Relaxed structures from a DFT study of one Ta atom on free-standing pristine monolayer 1T-TiS2

They can include metastable forms and reference structures, such as a clean host or a free molecule. Learned potentials proposed many of the starting structures, and made any amorphous part.

A slab (S32TaTi16), relaxed in r2SCAN+rVV10:
49
Lattice="13.645 0 0 -6.8225 11.8169 0 0 0 17" pbc="T T F"
S 4.306 2.484 6.589
S 7.67 2.465 6.609
S 11.03 2.486 6.578
S -0.854 5.415 6.61
S 2.562 5.415 6.611
S 5.972 5.369 6.589
S 9.371 5.367 6.586
S 7.68 8.334 6.647
S 0.853 8.371 6.61
S -4.232 11.338 6.647
S -0.816 11.358 6.585
S 2.509 11.362 6.578
S 0.849 2.437 6.671
S -2.572 8.378 6.666
S 4.284 8.386 6.672
S 5.939 11.342 6.652
Ti 2.705 1.554 7.95
Ti 7.673 10.341 7.877
Ti 12.626 1.577 7.956
Ti 0.842 4.441 8.007
Ti 5.977 7.22 7.951
Ti 9.398 7.209 7.973
Ti -0.848 7.383 8.016
Ti 2.547 7.391 8.007
Ti 0.847 10.325 8.049
Ti -2.398 10.413 7.973
Ti 4.095 10.435 7.956
Ti 6.031 1.505 8.089
Ti 9.319 1.513 8.078
Ti -2.55 4.443 8.05
Ti 4.238 4.446 8.054
Ti 7.681 4.364 8.09
S 4.279 0.504 9.436
S 11.06 0.508 9.438
S 2.567 3.446 9.435
S -0.861 3.451 9.444
S 0.852 6.401 9.437
S 4.268 6.393 9.436
S 7.673 6.381 9.437
S 2.55 9.36 9.444
S 7.67 0.487 9.485
S 5.962 3.451 9.479
S 9.383 3.453 9.486
S -2.558 6.396 9.453
S -0.848 9.357 9.453
S 0.852 0.634 9.613
S -4.148 9.288 9.618
S 5.846 9.285 9.613
Ta 7.669 10.343 10.422

A slab (S32TaTi16, net moment 2 μB), relaxed in r2SCAN+rVV10:
49
Lattice="13.645 0 0 -6.8225 11.8169 0 0 0 17" pbc="T T F"
S 4.255 2.48 6.642
S 7.653 2.477 6.63
S 5.951 5.417 6.641
S 0.839 2.457 6.709
S 11.097 2.454 6.697
S -0.856 5.414 6.691
S 2.545 5.426 6.684
S 9.38 5.417 6.663
S -2.539 8.361 6.68
S 0.855 8.377 6.689
S 4.264 8.388 6.711
S 7.669 8.365 6.675
S -4.261 11.336 6.674
S -0.853 11.327 6.662
S 2.572 11.322 6.696
S 5.952 11.335 6.717
Ti 9.307 1.519 8.009
Ti 2.607 1.563 8.05
Ti 5.917 7.3 8.05
Ti -5.878 10.289 7.982
Ti 5.96 1.467 8.084
Ti 0.837 4.438 8.075
Ti 4.251 4.439 8.088
Ti 7.678 4.44 8.083
Ti 11.088 4.389 8.077
Ti -4.242 7.346 8.078
Ti -0.856 7.391 8.112
Ti 2.547 7.401 8.075
Ti -2.512 10.339 8.079
Ti 0.891 10.362 8.077
Ti 12.799 1.443 8.16
Ti 4.298 10.357 8.164
S 4.287 0.496 9.478
S 7.641 0.512 9.484
S -0.868 3.457 9.531
S 2.567 3.458 9.51
S 5.962 3.453 9.475
S 9.348 3.469 9.483
S -2.569 6.402 9.498
S 0.856 6.401 9.502
S 4.26 6.389 9.51
S 7.685 6.382 9.476
S -4.275 9.363 9.478
S -0.859 9.366 9.499
S 2.541 9.365 9.533
S 0.998 0.524 9.623
S 10.882 0.612 9.639
S 6.018 9.215 9.623
Ta 5.918 11.356 10.37

A slab (S32TaTi16), relaxed in r2SCAN+rVV10:
49
Lattice="13.645 0 0 -6.8225 11.8169 0 0 0 17" pbc="T T F"
S 4.262 2.454 6.649
S 7.677 2.475 6.586
S 11.001 2.48 6.576
S -0.944 5.421 6.578
S 5.977 5.417 6.59
S 9.34 5.399 6.61
S -2.603 8.301 6.587
S 0.818 8.35 6.612
S 4.232 8.348 6.611
S 7.644 8.302 6.589
S -4.292 11.269 6.647
S 2.523 11.304 6.611
S 0.788 2.46 6.65
S 2.52 5.372 6.672
S -0.9 11.312 6.669
S 5.954 11.319 6.67
Ti 2.518 1.458 7.877
Ti 7.649 10.155 7.949
Ti 9.34 1.443 8.049
Ti 6.097 1.529 7.975
Ti 12.588 1.551 7.954
Ti 0.652 4.511 7.955
Ti 4.376 4.487 7.95
Ti 2.513 7.373 8.01
Ti -2.574 10.144 7.975
Ti 0.825 10.316 8.02
Ti 4.218 10.326 8.007
Ti 7.702 4.439 8.09
Ti 10.991 4.447 8.078
Ti 9.352 7.299 8.091
Ti -0.878 7.378 8.051
Ti 5.908 7.382 8.052
S 11.045 0.477 9.443
S -0.914 3.441 9.437
S 5.951 3.439 9.437
S 0.811 6.384 9.444
S 4.239 6.381 9.436
S -4.302 9.316 9.437
S 2.525 9.335 9.438
S 5.939 9.327 9.434
S 7.647 0.474 9.456
S 9.342 3.422 9.485
S -2.591 6.386 9.486
S 7.633 6.385 9.478
S -0.886 9.329 9.456
S 0.692 0.401 9.61
S 4.345 0.407 9.622
S 2.523 3.566 9.614
Ta 2.515 1.458 10.423

A slab (S32TaTi16, net moment 1 μB), relaxed in r2SCAN+rVV10:
49
Lattice="13.645 0 0 -6.8225 11.8169 0 0 0 17" pbc="T T F"
S 7.564 7.944 6.697
S -3.95 11.635 6.697
S 9.349 5.279 7.019
S -0.897 5.417 7.016
S 2.546 5.424 7.014
S -2.651 8.424 6.963
S 0.83 8.408 7.016
S -0.749 11.421 7.019
S 0.832 2.455 7.115
S 4.348 2.514 7.091
S 5.966 5.316 7.091
S 4.26 8.392 7.115
S 7.746 2.421 7.163
S 11.09 2.419 7.168
S 2.597 11.343 7.168
Ti -5.408 10.016 7.323
S 6.166 11.211 7.42
Ti 9.32 7.207 8.312
Ti -2.434 10.482 8.312
Ti 0.834 4.536 8.423
Ti 2.458 7.349 8.425
Ti -0.956 7.445 8.353
Ti 2.652 1.627 8.455
Ti -2.561 4.446 8.497
Ti 4.255 4.436 8.493
Ti 5.887 7.229 8.454
Ti 0.838 10.334 8.497
Ti 6.053 1.511 8.573
Ti -0.829 1.709 8.609
Ti 7.687 4.342 8.572
Ti 4.075 10.203 8.609
Ti 9.456 1.433 8.655
S -4.577 9.536 9.482
Ta 6.986 10.737 9.585
S 4.236 0.469 9.842
S 0.771 6.449 9.839
S 7.681 6.437 9.842
S -2.617 6.486 9.808
S -0.956 9.363 9.809
S 2.552 3.531 9.874
S 4.188 6.363 9.874
S 11.216 0.417 10.003
S 7.677 0.463 9.982
S 5.966 3.449 9.969
S 9.408 3.46 9.982
S -0.845 3.599 9.966
S 2.431 9.273 9.967
S 0.946 0.955 10.304
S 5.616 9.042 10.303

A slab (S32TaTi16, net moment 2 μB), relaxed in r2SCAN+rVV10:
49
Lattice="13.645 0 0 -6.8225 11.8169 0 0 0 17" pbc="T T F"
Ti 7.666 10.345 6.555
S -0.857 5.414 7.549
S 7.683 8.288 7.516
S 0.852 8.375 7.548
S -4.19 11.359 7.518
S 5.893 11.369 7.519
S 0.85 2.465 7.602
S 4.261 2.468 7.596
S 7.675 2.462 7.6
S 11.079 2.467 7.588
S 2.559 5.416 7.558
S 5.962 5.414 7.594
S 9.38 5.404 7.591
S -2.552 8.366 7.592
S 4.26 8.372 7.6
S -0.844 11.332 7.592
S 2.55 11.329 7.587
Ti 2.51 7.37 8.949
Ti 5.986 1.48 9.032
Ti 9.366 1.485 9.026
Ti 4.277 4.424 8.979
Ti 7.68 4.417 9.031
Ti 11.074 4.433 8.986
Ti 0.841 4.483 8.95
Ti -4.155 7.304 9.047
Ti -0.821 7.366 8.961
Ti -2.432 10.285 9.048
Ti 0.845 10.348 8.985
Ti -0.884 1.618 9.053
Ti 2.566 1.609 9.064
Ti 5.862 7.313 9.061
Ta -5.957 10.332 9.128
Ti 4.127 10.297 9.051
S 0.848 0.534 10.44
S 4.256 0.487 10.379
S 7.671 0.487 10.43
S 11.086 0.492 10.388
S -0.843 3.487 10.436
S 2.551 3.482 10.436
S 5.959 3.453 10.423
S 9.384 3.453 10.43
S -2.524 6.396 10.444
S 0.852 6.402 10.397
S 4.231 6.391 10.434
S 7.675 6.41 10.378
S -4.219 9.329 10.444
S -0.831 9.327 10.445
S 2.529 9.326 10.435
S 5.931 9.338 10.439

A slab (S32TaTi16, net moment 1 μB), relaxed in r2SCAN+rVV10:
49
Lattice="13.645 0 0 -6.8225 11.8169 0 0 0 17" pbc="T T F"
S 7.783 7.942 6.685
S 5.658 11.635 6.684
S 5.997 5.275 7.004
S -0.843 5.421 7.002
S 2.599 5.414 7.004
S 0.868 8.408 6.998
S 4.358 8.427 6.95
S 2.449 11.418 6.996
S 7.605 2.42 7.146
S 0.873 2.452 7.111
S 11.002 2.518 7.066
S 9.387 5.318 7.073
S -2.562 8.396 7.115
S 4.25 2.413 7.163
S -0.902 11.339 7.159
Ti 7.104 10.009 7.309
S -4.478 11.207 7.43
Ti 6.036 7.202 8.294
Ti 2.652 7.446 8.331
Ti 4.127 10.486 8.286
Ti 12.678 1.638 8.439
Ti 0.857 4.538 8.412
Ti -0.76 7.351 8.416
Ti -2.551 4.437 8.484
Ti 4.264 4.449 8.483
Ti 9.476 7.214 8.453
Ti 0.86 10.333 8.482
Ti 5.898 1.432 8.645
Ti 9.297 1.514 8.552
Ti 2.525 1.71 8.61
Ti 7.672 4.338 8.559
Ti -2.372 10.204 8.618
S 6.277 9.531 9.465
Ta -5.295 10.732 9.592
S 11.11 0.471 9.826
S 7.666 6.435 9.829
S 0.931 6.452 9.825
S 4.32 6.486 9.789
S 2.656 9.367 9.789
S -0.851 3.532 9.868
S -2.485 6.364 9.877
S 4.141 0.425 9.997
S 7.673 0.465 9.969
S 5.94 3.464 9.964
S 9.381 3.451 9.958
S 2.549 3.599 9.954
S -0.729 9.277 9.963
S 0.76 0.95 10.312
S -3.918 9.05 10.316

A slab (S32TaTi16, net moment 3 μB), relaxed in r2SCAN+rVV10:
49
Lattice="13.645 0 0 -6.8225 11.8169 0 0 0 17" pbc="T T F"
Ti 6.01 9.376 6.928
S 4.087 8.278 7.012
S 7.946 8.296 7.015
S 6.035 11.593 7.011
S 6.009 5.31 7.108
S -4.11 11.413 7.089
S 2.483 11.414 7.107
S 0.915 2.533 7.206
S 4.33 2.474 7.163
S 7.696 2.475 7.17
S 11.097 2.535 7.179
S -0.811 5.442 7.215
S 2.562 5.405 7.195
S 9.449 5.386 7.179
S -2.463 8.392 7.205
S 0.843 8.383 7.195
S -0.811 11.378 7.16
Ti 6.017 1.504 8.649
Ti 2.684 1.615 8.619
Ti 9.352 1.563 8.618
Ti -0.859 1.688 8.579
Ti 4.27 4.375 8.612
Ti 7.734 4.365 8.621
Ti -2.521 4.463 8.628
Ti 0.881 4.468 8.615
Ti 5.989 7.043 8.591
Ti -4.087 7.285 8.577
Ti 2.462 7.336 8.61
Ti -0.814 7.4 8.622
Ti -2.376 10.384 8.62
Ti 0.801 10.375 8.61
Ti 3.97 10.529 8.588
Ta -5.588 10.556 8.648
S 6 9.375 9.359
S 4.321 0.529 10.033
S 7.71 0.521 10.038
S 11.133 0.532 9.967
S 0.891 0.557 10.033
S 6.008 3.465 10.038
S 4.28 6.418 9.992
S 7.734 6.42 9.969
S -4.186 9.356 10.04
S 2.579 9.364 9.994
S -0.813 3.487 10.068
S 2.59 3.481 10.068
S 9.421 3.473 10.059
S -2.505 6.419 10.071
S 0.875 6.414 10.067
S -0.809 9.369 10.072

A slab (S32TaTi16, net moment 1 μB), relaxed in r2SCAN+rVV10:
49
Lattice="13.645 0 0 -6.8225 11.8169 0 0 0 17" pbc="T T F"
S 0.971 2.547 6.814
S 4.357 2.517 6.82
S -4.13 11.386 6.816
S 7.714 2.48 6.915
S -0.866 5.423 6.889
S 2.579 5.445 6.865
S 6.004 5.442 6.915
S 9.378 5.419 6.929
S -2.562 8.357 6.89
S 0.856 8.374 6.916
S -0.82 11.331 6.864
S 11.115 2.388 7.057
S 4.266 8.379 7.063
S 7.622 8.435 7.056
S 2.565 11.327 7.061
S 5.901 11.287 7.669
Ti -0.615 1.804 8.249
Ti 2.668 1.543 8.254
Ti 5.921 1.485 8.299
Ti 4.249 4.384 8.301
Ti 11.08 4.437 8.326
Ti 0.93 4.568 8.287
Ti -4.26 7.379 8.333
Ti -0.903 7.364 8.274
Ti 2.487 7.352 8.35
Ti -2.406 10.345 8.293
Ti -5.567 10.384 8.251
Ti 9.187 1.495 8.395
Ti 7.683 4.436 8.375
Ti 5.892 7.214 8.394
Ti 0.782 10.297 8.35
Ti 3.933 10.153 8.565
S 4.328 0.505 9.712
S 5.953 3.441 9.725
S 2.597 3.5 9.709
S -2.549 6.409 9.739
S 7.583 0.494 9.771
S 1.111 0.643 9.801
S -0.801 3.515 9.765
S 9.372 3.483 9.773
S 4.217 6.326 9.767
S 0.797 6.381 9.763
S 7.697 6.378 9.774
S -0.899 9.317 9.766
S -4.185 9.371 9.771
S 2.305 9.211 9.91
Ta 5.943 11.31 10.07
S 10.726 0.463 10.183
S 5.76 9.06 10.186

A slab (S32TaTi16, net moment 2 μB), relaxed in r2SCAN+rVV10:
49
Lattice="13.645 0 0 -6.8225 11.8169 0 0 0 17" pbc="T T F"
Ta 0.899 0.466 6.629
S 0.801 2.608 7.374
S -4.066 11.21 7.358
S 5.817 11.297 7.374
S 4.274 2.456 7.468
S 7.674 2.456 7.5
S 11.092 2.459 7.519
S -0.87 5.441 7.518
S 2.559 5.431 7.487
S 5.962 5.421 7.496
S 9.386 5.42 7.5
S -2.532 8.356 7.518
S 0.856 8.368 7.522
S 4.251 8.363 7.488
S 7.685 8.364 7.468
S -0.826 11.308 7.517
S 2.529 11.326 7.518
Ti 2.514 1.472 8.839
Ti -5.985 10.383 8.839
Ti 5.925 1.46 8.921
Ti 9.328 1.479 8.918
Ti 4.273 4.424 8.923
Ti 7.676 4.432 8.888
Ti 0.901 4.516 8.945
Ti 11.057 4.474 8.92
Ti -4.271 7.434 8.922
Ti -0.86 7.369 8.913
Ti 2.563 7.382 8.909
Ti 5.981 7.384 8.924
Ti 4.213 10.255 8.946
Ti 0.859 10.352 8.914
Ti 12.696 1.533 9.014
Ti -2.481 10.295 8.999
S 0.863 0.487 10.284
S 4.242 0.5 10.3
S 7.672 0.494 10.335
S 11.078 0.486 10.322
S 2.553 3.437 10.29
S 5.962 3.444 10.309
S -0.852 3.457 10.322
S 9.357 3.461 10.318
S -2.561 6.403 10.336
S 4.272 6.396 10.315
S 7.674 6.409 10.31
S -4.281 9.37 10.301
S 5.976 9.366 10.29
S 0.867 6.403 10.355
S -0.833 9.344 10.371
S 2.563 9.342 10.356

A slab (S32TaTi16, net moment 3 μB), relaxed in r2SCAN+rVV10:
49
Lattice="13.645 0 0 -6.8225 11.8169 0 0 0 17" pbc="T T F"
S -3.853 11.565 6.409
S 6.227 11.358 6.529
S 1.025 2.593 6.64
S 11.08 2.433 6.686
S -2.594 8.297 6.747
S -0.794 11.42 6.723
S 7.636 2.581 6.792
S -0.835 5.403 6.75
S 9.297 5.455 6.846
S 4.412 2.634 6.858
S 2.465 11.237 6.915
S 2.666 5.555 7.039
S 0.905 8.28 6.952
S 5.927 5.579 7.151
S 7.381 8.38 7.199
Ti -5.38 10.512 7.628
S 4.248 8.789 7.699
Ti -0.639 1.544 7.835
Ti 9.259 1.58 8.015
Ti 2.767 1.569 8.117
Ti 11.095 4.391 8.123
Ti -2.414 10.32 8.083
Ti 0.889 4.445 8.199
Ti -0.916 7.31 8.183
Ti 0.524 10.253 8.219
Ti 5.989 1.504 8.292
Ti -4.23 7.379 8.272
Ti 7.663 4.469 8.383
Ti 4.291 4.468 8.496
Ti 2.431 7.392 8.617
Ta 5.821 10.33 8.758
Ti 5.956 7.268 8.904
Ti 3.15 10.545 8.994
S 0.886 0.305 9.308
S -4.236 9.485 9.43
S -0.821 3.339 9.468
S 7.84 0.41 9.617
S 11.381 0.445 9.581
S 4.285 0.472 9.573
S 9.471 3.334 9.598
S -2.58 6.317 9.62
S 2.498 3.34 9.67
S 0.665 6.268 9.742
S -1.038 9.269 9.662
S 6.035 3.374 9.795
S 7.862 6.305 9.895
S 4.12 6.284 10.04
S 1.949 9.1 10.225
S 6.124 9.022 10.591

A slab (S32TaTi16), relaxed in r2SCAN+rVV10:
49
Lattice="13.645 0 0 -6.8225 11.8169 0 0 0 17" pbc="T T F"
S 6.173 11.046 6.405
S 1.372 2.865 6.778
S -4.09 11.397 6.94
S 7.659 8.165 7.087
S 4.472 2.554 7.24
S -2.531 8.276 7.18
S 2.724 5.539 7.334
S -0.724 11.327 7.308
S 10.982 2.182 7.433
S -0.871 5.244 7.371
S 9.421 5.272 7.371
S 6.045 5.397 7.362
S 0.848 8.345 7.425
S 7.758 2.383 7.508
S 4.125 8.419 7.571
S 2.704 11.193 7.698
Ti -0.462 2.511 8.018
Ti -5.85 10.3 8.087
Ta 12.033 0.1 8.267
Ti 2.637 1.579 8.377
Ti -2.606 10.337 8.49
Ti 9.345 7.412 8.589
Ti -0.899 7.37 8.667
Ti 5.952 7.354 8.717
Ti 5.95 1.455 8.778
Ti 4.362 4.44 8.803
Ti 1.091 4.658 8.767
Ti 7.691 4.404 8.851
Ti -2.614 4.551 8.947
Ti 2.5 7.248 8.918
Ti 0.669 10.237 8.875
Ti 9.236 1.35 9.148
S 0.516 0.704 9.317
Ti 3.811 9.909 9.391
S -4.383 9.467 9.837
S 6.106 9.624 9.793
S 4.094 0.466 9.953
S 2.614 3.361 10.039
S -0.736 3.486 10.073
S 7.682 6.498 10.134
S -1.072 9.3 10.111
S 5.972 3.425 10.236
S 4.342 6.393 10.247
S -2.639 6.479 10.166
S 7.476 0.408 10.341
S 9.392 3.449 10.317
S 0.729 6.394 10.254
S 10.909 0.289 10.481
S 2.128 9.115 10.595

A slab (S32TaTi16, net moment 1 μB), relaxed in r2SCAN+rVV10:
49
Lattice="13.645 0 0 -6.8225 11.8169 0 0 0 17" pbc="T T F"
S 2.407 10.994 6.813
S 6.12 11.002 6.821
Ta 11.083 0.465 6.933
S 4.263 8.082 7.091
S 0.882 2.542 7.235
S 7.647 2.541 7.229
S 11.084 2.763 7.198
S 2.565 5.36 7.237
S 5.956 5.36 7.234
S 0.808 8.293 7.232
S 7.719 8.294 7.231
S -4.234 11.336 7.228
S -0.888 11.334 7.224
S 4.263 2.476 7.261
S -0.83 5.478 7.292
S 9.356 5.48 7.289
S -2.559 8.355 7.276
Ti 4.263 9.961 8.437
Ti -5.86 10.182 8.609
Ti 0.738 10.189 8.605
Ti -2.562 10.352 8.625
Ti 2.562 1.476 8.673
Ti 5.958 1.479 8.666
Ti 4.266 4.38 8.725
Ti -2.56 4.564 8.747
Ti 0.928 4.568 8.714
Ti 7.599 4.57 8.707
Ti 2.56 7.309 8.651
Ti 5.963 7.306 8.651
Ti -4.236 7.35 8.702
Ti -0.89 7.352 8.699
Ti -0.693 1.849 8.751
Ti 9.214 1.851 8.751
S 11.083 0.417 9.334
S 0.77 0.482 9.944
S 7.754 0.481 9.943
S 2.56 9.363 9.938
S 5.965 9.363 9.941
S 4.265 0.494 10.07
S 2.567 3.441 10.111
S 5.956 3.439 10.109
S 0.863 6.435 10.136
S 4.262 6.407 10.085
S 7.661 6.434 10.137
S -4.269 9.4 10.087
S -0.851 9.4 10.084
S -0.843 3.593 10.187
S 9.363 3.596 10.184
S -2.56 6.511 10.181

A slab (S32TaTi16, net moment 2 μB), relaxed in r2SCAN+rVV10:
49
Lattice="13.645 0 0 -6.8225 11.8169 0 0 0 17" pbc="T T F"
Ta 11.135 0.465 6.63
S 11.037 2.604 7.38
S 6.17 11.21 7.364
S 2.411 11.298 7.381
S 0.868 2.456 7.47
S 4.268 2.456 7.504
S 7.684 2.458 7.526
S -0.853 5.433 7.494
S 2.554 5.421 7.501
S 5.979 5.418 7.504
S 9.371 5.438 7.527
S 7.703 8.35 7.515
S -2.555 8.37 7.526
S 0.84 8.365 7.495
S 4.277 8.363 7.47
S -4.231 11.313 7.514
S -0.875 11.324 7.528
Ti 12.762 1.462 8.841
Ti 4.264 10.377 8.841
Ti 2.521 1.461 8.925
Ti 5.921 1.477 8.925
Ti 0.861 4.422 8.927
Ti 4.266 4.432 8.891
Ti 7.65 4.473 8.924
Ti -0.845 7.381 8.914
Ti 2.572 7.386 8.927
Ti 5.967 7.429 8.925
Ti 9.368 7.385 8.918
Ti -2.566 10.35 8.918
Ti 9.29 1.53 9.021
Ti -2.513 4.527 8.957
Ti -5.91 10.308 8.985
Ti 0.792 10.255 8.96
S 0.839 0.5 10.307
S 4.26 0.495 10.341
S 7.67 0.486 10.33
S 11.103 0.485 10.284
S -0.854 3.432 10.29
S 2.554 3.446 10.312
S 5.949 3.46 10.322
S 9.386 3.456 10.329
S 0.863 6.396 10.318
S 4.265 6.408 10.312
S 7.673 6.405 10.34
S 2.572 9.367 10.29
S 5.958 9.366 10.308
S -2.543 6.405 10.362
S -4.247 9.347 10.37
S -0.849 9.341 10.363

A slab (S32TaTi16, net moment 3 μB), relaxed in r2SCAN+rVV10:
49
Lattice="13.645 0 0 -6.8225 11.8169 0 0 0 17" pbc="T T F"
S 7.664 7.889 6.409
S 6.062 11.078 6.527
S 4.227 8.15 6.639
S 9.32 5.312 6.723
S -2.521 8.433 6.748
S 2.571 11.341 6.687
S 7.544 2.431 6.793
S 0.864 8.357 6.751
S -0.937 11.373 6.847
S 11.106 2.583 6.914
S 5.885 5.196 6.858
S 2.484 5.248 7.039
S -0.757 5.412 6.953
S 4.093 2.413 7.151
S -4.429 11.57 7.199
Ti 7.813 9.737 7.629
S 0.475 2.263 7.696
Ti 4.306 10.117 7.833
Ti 9.223 1.528 8.017
Ti 5.985 7.153 8.117
Ti -4.185 7.265 8.085
Ti 0.883 10.348 8.124
Ti -2.656 4.754 8.222
Ti 2.557 7.343 8.198
Ti -0.828 7.472 8.185
Ti 7.652 4.396 8.293
Ti -2.544 10.309 8.274
Ti 5.922 1.464 8.384
Ti 4.237 4.385 8.497
Ti 0.776 4.536 8.617
Ta -0.073 0.129 8.755
Ti 2.645 1.545 8.904
Ti 12.052 2.335 8.991
S 6.139 9.415 9.308
S -4.371 9.261 9.432
S 2.66 9.377 9.467
S 11.267 0.258 9.577
S 7.81 0.467 9.599
S 9.526 3.341 9.619
S 7.694 6.388 9.573
S -0.799 9.412 9.621
S 4.317 6.502 9.67
S -2.585 6.599 9.663
S 0.865 6.625 9.742
S 6.057 3.423 9.796
S 4.431 0.374 9.896
S 2.579 3.626 10.041
S -0.944 4.096 10.226
S 1.207 0.521 10.591
